Relaxed point defects in NbO (Pm-3m)

Each is one defect in a periodic cell, named by the atoms that it adds and removes. Nearby atoms may have rearranged, and its site needn't be the most stable one. Unless it was free, the lattice is the bulk crystal's, which may come from another functional.

One Nb vacancy (Nb26O27), relaxed in r2SCAN:
53
Lattice="0 -4.2175 -8.4349 -8.4349 0 4.2175 -4.2175 8.4349 0" pbc="T T T"
O -4.204 -4.21 -6.331
Nb -4.221 -2.118 -6.302
O -4.199 -0.035 -6.325
Nb -2.03 0.034 -6.326
Nb -4.199 2.065 -6.316
O -4.222 4.135 -6.325
Nb -6.258 4.18 -6.328
O -8.432 -2.105 -4.279
Nb -6.378 -2.105 -4.274
O -4.217 -2.109 -4.217
Nb -2.057 -2.113 -4.161
O -10.514 -0.003 -4.216
O -6.35 -0.001 -4.213
O -2.09 -0.005 -4.218
Nb -10.542 2.107 -4.19
O -8.435 2.138 -4.24
Nb -6.326 2.109 -4.217
O -4.218 2.079 -4.195
O -10.562 4.222 -4.217
O -6.303 4.219 -4.222
O -4.221 6.323 -4.156
Nb -4.214 -2.1 -2.133
Nb -6.394 0.038 -2.107
O -4.231 -0.007 -2.104
Nb -2.11 -0.009 -2.108
O -8.43 0.082 -2.11
Nb -4.219 2.08 -2.073
Nb -8.454 2.153 -2.118
Nb -10.622 4.184 -2.109
Nb -6.329 4.244 -2.114
O -4.219 4.199 -2.083
O -8.453 4.253 -2.11
Nb -4.215 6.317 -2.109
O -6.345 -0.003 -0.003
O -2.09 0.003 0.003
Nb -10.545 2.11 -0.028
O -8.433 2.138 -0.016
Nb -6.314 2.099 -0.009
O -4.199 2.099 0.021
Nb -2.036 2.107 -0.04
O -10.573 4.221 -0.002
O -6.326 4.217 0
Nb -10.617 6.328 0.04
O -8.453 6.336 -0.021
Nb -6.339 6.336 0.009
O -4.22 6.297 0.016
O -8.435 0 2.109
Nb -6.324 0.009 2.108
Nb -8.438 2.118 2.109
Nb -10.544 4.217 2.109
O -8.433 4.236 2.083
Nb -6.324 4.191 2.114
Nb -8.434 6.355 2.073
